Relaxed structures from a DFT study of a regular Si-N bond near the interface of nitrided SiO2 on 4H-SiC(11-20)

They can include metastable forms and reference structures, such as a clean host or a free molecule. Learned potentials proposed many of the starting structures, and made any amorphous part.

A reaction's end (C68H6N12O60Si107), relaxed in HSE06:
253
Lattice="10.6618 0 0 0 10.0772 0 0.2082 1.0451 27.3764" pbc="T T T"
Si 2.638 0.177 0.616
C 2.731 2.137 0.581
Si 8.022 0.408 0.741
Si 0.959 2.889 0.659
Si 9.963 5.393 0.694
Si 6.21 7.818 0.727
C 6.312 9.692 0.714
Si 6.271 2.857 0.798
Si 4.6 5.288 0.796
Si 0.943 7.851 0.791
N 7.856 2.155 0.929
N 0.885 4.649 0.874
N 6.221 4.607 0.914
N 4.64 7.039 0.924
N 10.022 7.14 0.919
N 1.013 9.611 0.874
C 0.049 2.133 2.149
C 8.945 4.672 2.134
C 3.628 9.663 2.136
Si 0.084 0.244 2.189
Si 5.385 0.267 2.209
Si 3.591 2.748 2.214
Si 8.919 2.781 2.189
C 3.592 4.645 2.233
Si 1.829 5.278 2.22
Si 7.175 5.287 2.209
C 1.888 7.158 2.232
C 7.219 7.174 2.164
Si 3.659 7.756 2.219
Si 8.992 7.802 2.195
C 8.973 9.705 2.167
C 5.354 2.149 2.257
Si 2.73 0.222 3.717
Si 8.08 0.253 3.74
C 2.702 2.121 3.735
Si 0.928 2.757 3.735
Si 9.834 5.288 3.734
Si 6.311 7.802 3.737
C 6.298 9.695 3.732
C 8.074 2.156 3.76
Si 6.282 2.771 3.769
C 0.946 4.65 3.764
C 6.297 4.664 3.765
Si 4.507 5.279 3.769
C 4.531 7.179 3.773
C 9.845 7.188 3.76
Si 0.97 7.798 3.765
C 0.95 9.691 3.752
Si 0.072 0.245 5.291
Si 5.405 0.244 5.271
C 0.062 2.139 5.287
C 5.392 2.138 5.289
Si 3.611 2.754 5.277
Si 8.952 2.767 5.295
C 3.616 4.644 5.293
C 8.954 4.657 5.28
Si 1.841 5.278 5.299
Si 7.18 5.288 5.29
C 1.855 7.175 5.297
C 7.191 7.181 5.274
Si 3.633 7.801 5.294
Si 8.963 7.805 5.291
C 3.626 9.69 5.266
C 8.958 9.694 5.28
C 2.728 2.136 6.819
C 8.062 2.143 6.83
Si 0.954 2.762 6.827
Si 6.285 2.765 6.818
C 0.958 4.651 6.842
C 6.29 4.654 6.819
Si 4.512 5.281 6.821
Si 9.848 5.286 6.823
C 4.518 7.177 6.826
C 9.852 7.179 6.825
Si 0.964 7.801 6.83
Si 6.294 7.804 6.804
C 0.96 9.691 6.832
C 6.291 9.691 6.805
Si 2.734 10.321 6.812
Si 8.068 10.325 6.816
C 5.395 2.139 8.343
Si 7.185 5.285 8.345
C 7.187 7.178 8.329
C 3.624 9.691 8.35
Si 5.4 10.324 8.335
C 0.069 2.142 8.369
Si 3.619 2.76 8.356
Si 8.955 2.765 8.367
C 3.623 4.649 8.351
C 8.962 4.654 8.363
Si 1.85 5.283 8.383
C 1.853 7.178 8.363
Si 3.627 7.802 8.357
Si 8.962 7.802 8.355
C 8.959 9.692 8.351
Si 0.073 10.324 8.374
C 2.726 2.133 9.897
C 8.065 2.143 9.904
Si 0.954 2.765 9.914
Si 6.286 2.766 9.871
C 0.97 4.654 9.937
C 6.296 4.653 9.873
Si 4.513 5.281 9.873
Si 9.861 5.281 9.904
C 4.519 7.178 9.89
C 9.856 7.176 9.89
Si 0.967 7.799 9.9
Si 6.299 7.803 9.855
C 0.961 9.692 9.922
C 6.293 9.691 9.858
Si 2.734 10.318 9.894
Si 8.072 10.325 9.885
C 5.392 2.143 11.39
Si 3.604 2.756 11.432
C 3.618 4.645 11.4
C 8.985 4.652 11.445
Si 7.217 5.285 11.384
C 1.845 7.184 11.436
C 7.197 7.179 11.366
Si 3.626 7.796 11.429
Si 8.978 7.806 11.421
C 3.619 9.692 11.435
C 8.964 9.699 11.418
Si 5.405 10.321 11.381
C 10.739 2.154 11.46
Si 8.956 2.759 11.451
Si 1.842 5.279 11.511
Si 10.737 10.331 11.474
Si 6.284 2.749 12.928
C 6.33 4.649 12.902
Si 4.581 5.267 12.853
Si 6.301 7.79 12.893
C 6.317 9.67 12.892
C 2.69 2.137 13.019
C 8.044 2.127 13.002
Si 9.85 5.297 13.008
C 4.543 7.149 12.968
C 9.875 7.188 12.991
Si 0.981 7.819 12.986
Si 2.717 10.329 12.985
Si 8.083 10.309 12.963
Si 0.912 2.748 13.06
C 0.969 4.658 13.133
C 0.948 9.703 13.073
N 5.313 2.039 14.21
N 3.877 4.466 14.191
N 7.261 7.141 14.188
N 10.563 2.021 14.339
N 1.961 7.188 14.287
N 8.989 9.61 14.315
Si 5.399 10.379 14.328
Si 3.756 2.764 14.403
Si 7.184 5.388 14.373
Si 3.582 7.801 14.447
Si 8.839 7.862 14.414
C 3.68 9.663 14.443
Si 8.966 2.775 14.523
C 8.89 4.68 14.534
Si 10.581 10.343 14.558
Si 1.661 5.528 14.755
H 4.223 4.86 15.059
H 3.19 10.014 15.361
O 6.362 9.995 15.557
O 6.408 4.969 15.74
H 8.376 2.26 15.777
H 2.621 5.235 15.783
O 9.294 7.204 15.833
O 3.225 2.512 15.942
O 0.487 5.399 15.879
O 4.223 7.274 15.851
Si 9.587 5.601 16.001
O 0.406 9.892 16.077
O 4.211 4.641 17.101
Si 6.372 9.964 17.142
Si 5.786 5.033 17.213
Si 3.353 3.295 17.369
Si 4.629 7.553 17.39
O 9.133 5.137 17.486
O 5.102 9.082 17.597
O 7.736 9.308 17.628
O 6.369 1.379 17.704
Si 0.514 9.952 17.71
O 5.84 6.541 17.765
O 1.906 3.552 18.008
O 0.415 1.422 18.125
O 6.449 3.951 18.195
O 1.929 9.385 18.253
O 3.394 7.281 18.39
O 4.221 2.498 18.488
O 10.054 9.149 18.571
Si 5.831 2.533 18.666
Si 0.92 2.689 18.963
Si 9.706 5.022 18.992
Si 8.507 9.257 19.032
O 10.255 3.539 19.305
O 0.282 6.042 19.267
Si 2.721 8.433 19.3
O 7.882 7.988 19.81
O 3.929 9.196 20.049
O 8.249 10.557 19.973
O 8.547 5.439 20.051
O 6.304 2.302 20.172
O 1.744 2.266 20.285
O 1.759 7.815 20.444
Si 0.593 6.743 20.7
Si 8.399 6.861 20.831
Si 7.172 1.188 20.958
O 9.877 7.4 21.254
Si 4.519 9.746 21.441
O 6.096 10.14 21.43
O 3.686 1.013 21.718
Si 2.325 1.858 21.721
O 0.967 5.648 21.838
O 7.985 1.962 22.126
O 7.437 6.673 22.101
O 1.163 1.002 22.468
O 2.706 3.145 22.632
O 4.28 8.601 22.554
O 9.661 4.064 22.659
Si 8.282 3.268 23.046
O 6.983 4.241 22.953
Si 10.817 5.12 23.141
Si 6.815 5.81 23.335
O 5.279 6.32 23.587
Si 4.918 7.9 23.857
O 10.15 6.319 23.966
O 6.372 8.539 24.084
Si 1.014 10.87 24.064
Si 2.337 3.397 24.186
O 1.223 4.546 24.196
O 10.128 10.751 24.436
O 1.892 9.613 24.53
O 8.528 2.778 24.574
O 7.67 5.978 24.71
O 1.649 2.078 24.812
O 8.882 8.242 25.035
O 7.563 10.507 25.032
O 3.601 3.758 25.107
Si 9.093 6.644 25.123
O 3.983 8.245 25.142
Si 8.88 1.337 25.202
Si 7.432 8.922 25.209
Si 2.831 9.197 25.775
Si 4.05 4 26.637
O 9.558 6.135 26.587
O 6.927 8.398 26.643
O 3.382 10.506 26.623
O 9.164 1.334 26.785
O 5.6 3.48 26.847
H 0.428 3.628 26.797
O 1.879 8.389 26.802
O 4.123 5.625 26.866
H 5.983 11.082 27.199
